Relaxed structures: Fm-3m NaCl(100) on R-3m Ba3P2O8(0001)

5 cells of NaCl(100) on 3 of Ba3P2O8(0001), with [001] along [1-210]; the film is strained by +4.4% and +0.4% in the plane and −0.7% along its normal. The learned potential PET-MAD placed the film on the substrate, for up to three pairs of terminations. DFT then relaxed up to 6 Å on each side of the interface, with the rest of the substrate held and the rest of the film rigid, and the same atoms of each slab alone.

The interface (27 Ba, 35 Cl, 35 Na, 72 O and 18 P atoms), relaxed in r2SCAN+rVV10:
187
Lattice="5.575 0 0 -2.7875 14.4844 0 0 0 51.84" pbc="T T F"
Ba 0.001 -0.001 6.741
Ba 2.788 4.827 6.741
Ba 0.001 9.655 6.741
O 2.78 0.162 7.167
O 1.535 2.341 7.174
O 4.044 2.331 7.175
O -0.008 4.99 7.167
O -1.253 7.17 7.174
O 1.256 7.159 7.175
O 2.78 9.818 7.167
O -1.531 11.987 7.175
O 1.535 11.998 7.174
P 2.786 1.609 7.71
P -0.002 6.437 7.71
P 2.786 11.265 7.71
Ba 0.001 3.222 9.211
Ba 2.788 8.05 9.211
Ba 0.001 12.879 9.211
O 2.785 1.602 9.253
O 2.788 4.827 9.265
O -0.003 6.43 9.253
O 0.001 9.655 9.265
O 2.785 11.258 9.253
O -2.787 14.483 9.265
P 0 0 10.805
P 2.788 4.828 10.805
P 0 9.656 10.805
O 0 1.455 11.327
O 1.528 4.101 11.327
O 4.047 4.101 11.327
O 2.787 6.283 11.327
O -1.26 8.929 11.327
O 1.26 8.929 11.327
O 0 11.111 11.327
O -1.528 13.757 11.327
O 1.528 13.757 11.327
Ba 2.787 1.609 11.867
Ba 0 6.438 11.867
Ba 2.787 11.266 11.867
Ba 0 3.219 13.593
Ba 2.787 8.047 13.593
Ba 0 12.875 13.593
O 1.26 0.727 14.133
O 4.315 0.727 14.133
O 2.787 3.373 14.133
O 1.528 5.556 14.133
O 4.047 5.556 14.133
O 0 8.201 14.133
O -1.26 10.384 14.133
O 1.26 10.384 14.133
O 2.787 13.03 14.133
P 0 0 14.663
P 2.787 4.828 14.663
P 0 9.656 14.663
O 0 0 16.198
Ba 2.787 1.609 16.214
O 0 3.219 16.23
O 2.787 4.828 16.198
Ba 0 6.438 16.214
O 2.787 8.047 16.23
O 0 9.656 16.198
Ba 2.787 11.266 16.214
O 0 12.875 16.23
P 0 3.219 17.764
P 2.787 8.047 17.764
P 0 12.875 17.764
O 1.26 2.491 18.294
O 4.315 2.491 18.294
O 0 4.673 18.294
O 1.528 7.319 18.294
O 4.047 7.319 18.294
O 2.787 9.502 18.294
O -1.26 12.148 18.294
O 1.26 12.148 18.294
O 0 14.33 18.294
Ba 0 0 18.835
Ba 2.787 4.828 18.835
Ba 0 9.656 18.835
Ba 2.787 1.609 20.56
Ba 0 6.438 20.56
Ba 2.787 11.266 20.56
O 0.022 1.763 21.101
O 1.283 3.957 21.116
O 4.333 3.95 21.065
O 2.743 6.586 21.107
O -1.565 8.771 21.076
O 1.478 8.78 21.076
O 0.027 11.411 21.117
O -1.239 13.597 21.108
O 1.289 13.601 21.056
P 0.013 3.224 21.611
P 2.743 8.053 21.598
P 0.035 12.878 21.611
O -0.024 3.237 23.15
O 2.72 8.091 23.135
O 0.097 12.912 23.147
O 2.812 1.661 23.191
Ba 2.886 4.785 23.228
Ba -0.109 9.627 23.23
O 3.064 11.278 23.248
Ba -2.776 14.473 23.217
O -0.289 6.46 23.266
P 2.819 1.614 24.734
P -0.05 6.43 24.791
P 2.811 11.275 24.77
O 1.272 5.719 25.125
O 1.505 10.539 25.11
O 1.551 0.899 25.256
O 4.062 0.858 25.25
O 2.832 3.053 25.309
O -0.002 7.875 25.346
O 2.75 12.722 25.308
O 4.355 5.683 25.501
O -1.591 10.554 25.507
Ba 2.728 8.049 25.634
Ba 0.062 3.19 25.687
Ba 0.018 12.885 25.678
Na 3.98 5.275 28.014
Na -1.625 10.822 28.096
Cl 1.237 5.098 28.425
Cl 1.198 10.97 28.433
Na 1.69 2.143 28.64
Cl 4.409 2.263 28.557
Cl 3.8 8.041 28.6
Cl -1.184 13.824 28.551
Na 1.673 13.946 28.629
Na 0.936 8.037 28.679
Na 1.313 5.126 31.218
Cl 4.098 5.166 31.228
Cl -1.491 10.916 31.223
Na 1.3 10.952 31.222
Cl 1.444 2.221 31.313
Na 4.235 2.324 31.307
Cl 1.225 8.041 31.321
Na 4.008 8.035 31.335
Na -1.348 13.764 31.306
Cl 1.437 13.857 31.308
Na 1.343 2.247 34.047
Cl 4.131 2.247 34.047
Cl 1.343 5.144 34.047
Na 4.131 5.144 34.047
Cl -1.444 8.041 34.047
Na 1.343 8.041 34.047
Na -1.444 10.938 34.047
Cl 1.343 10.938 34.047
Cl -1.444 13.835 34.047
Na 1.343 13.835 34.047
Cl 1.343 2.247 36.803
Na 4.131 2.247 36.803
Na 1.343 5.144 36.803
Cl 4.131 5.144 36.803
Na -1.444 8.041 36.803
Cl 1.343 8.041 36.803
Cl -1.444 10.938 36.803
Na 1.343 10.938 36.803
Na -1.444 13.835 36.803
Cl 1.343 13.835 36.803
Na 1.343 2.247 39.559
Cl 4.131 2.247 39.559
Cl 1.343 5.144 39.559
Na 4.131 5.144 39.559
Cl -1.444 8.041 39.559
Na 1.343 8.041 39.559
Na -1.444 10.938 39.559
Cl 1.343 10.938 39.559
Cl -1.444 13.835 39.559
Na 1.343 13.835 39.559
Cl 1.346 2.245 42.304
Na 4.144 2.255 42.335
Cl 4.134 5.142 42.304
Na 1.356 5.152 42.335
Na -1.432 8.048 42.335
Cl 1.346 8.039 42.304
Cl -1.441 10.936 42.304
Na 1.356 10.945 42.335
Na -1.432 13.842 42.335
Cl 1.346 13.833 42.304
Na 1.348 2.249 45.021
Na 4.136 5.146 45.021
Na 1.348 8.043 45.021
Na -1.44 10.94 45.021
Na 1.348 13.836 45.021
Cl 4.135 2.246 45.123
Cl 1.347 5.143 45.123
Cl -1.44 8.04 45.123
Cl 1.347 10.937 45.123
Cl -1.44 13.834 45.123

The strained slab of Fm-3m NaCl(100) alone (35 Cl and 35 Na atoms), relaxed in r2SCAN+rVV10:
70
Lattice="5.575 0 0 -2.7875 14.4844 0 0 0 30.24" pbc="T T F"
Cl 4.133 2.235 6.806
Cl 1.345 5.135 6.802
Cl -1.442 8.031 6.805
Cl 1.345 10.923 6.804
Cl -1.442 13.822 6.8
Na 1.343 2.235 6.908
Na 4.135 5.139 6.907
Na 1.344 8.031 6.905
Na -1.443 10.923 6.903
Na 1.344 13.827 6.908
Cl 1.343 2.237 9.619
Na 4.13 2.239 9.585
Na 1.344 5.131 9.578
Cl 4.13 5.135 9.618
Na -1.445 8.035 9.584
Cl 1.343 8.033 9.618
Cl -1.446 10.935 9.62
Na 1.344 10.93 9.585
Na -1.443 13.811 9.585
Cl 1.344 13.824 9.619
Na 1.339 2.243 12.365
Cl 4.127 2.243 12.365
Cl 1.339 5.14 12.365
Na 4.127 5.14 12.365
Cl -1.448 8.037 12.365
Na 1.339 8.037 12.365
Na -1.448 10.934 12.365
Cl 1.339 10.934 12.365
Cl -1.448 13.831 12.365
Na 1.339 13.831 12.365
Cl 1.339 2.243 15.12
Na 4.127 2.243 15.12
Na 1.339 5.14 15.12
Cl 4.127 5.14 15.12
Na -1.448 8.037 15.12
Cl 1.339 8.037 15.12
Cl -1.448 10.934 15.12
Na 1.339 10.934 15.12
Na -1.448 13.831 15.12
Cl 1.339 13.831 15.12
Na 1.339 2.243 17.876
Cl 4.127 2.243 17.876
Cl 1.339 5.14 17.876
Na 4.127 5.14 17.876
Cl -1.448 8.037 17.876
Na 1.339 8.037 17.876
Na -1.448 10.934 17.876
Cl 1.339 10.934 17.876
Cl -1.448 13.831 17.876
Na 1.339 13.831 17.876
Cl 1.342 2.241 20.621
Cl 4.13 5.138 20.621
Cl 1.342 8.035 20.621
Cl -1.445 10.932 20.621
Cl 1.342 13.829 20.621
Na 4.14 2.251 20.652
Na 1.352 5.147 20.652
Na -1.435 8.044 20.652
Na 1.352 10.941 20.652
Na -1.435 13.838 20.652
Na 1.344 2.245 23.338
Na 4.132 5.142 23.338
Na 1.344 8.039 23.338
Na -1.443 10.936 23.338
Na 1.344 13.832 23.338
Cl 4.131 2.242 23.44
Cl 1.343 5.139 23.44
Cl -1.444 8.036 23.44
Cl 1.343 10.933 23.44
Cl -1.444 13.829 23.44
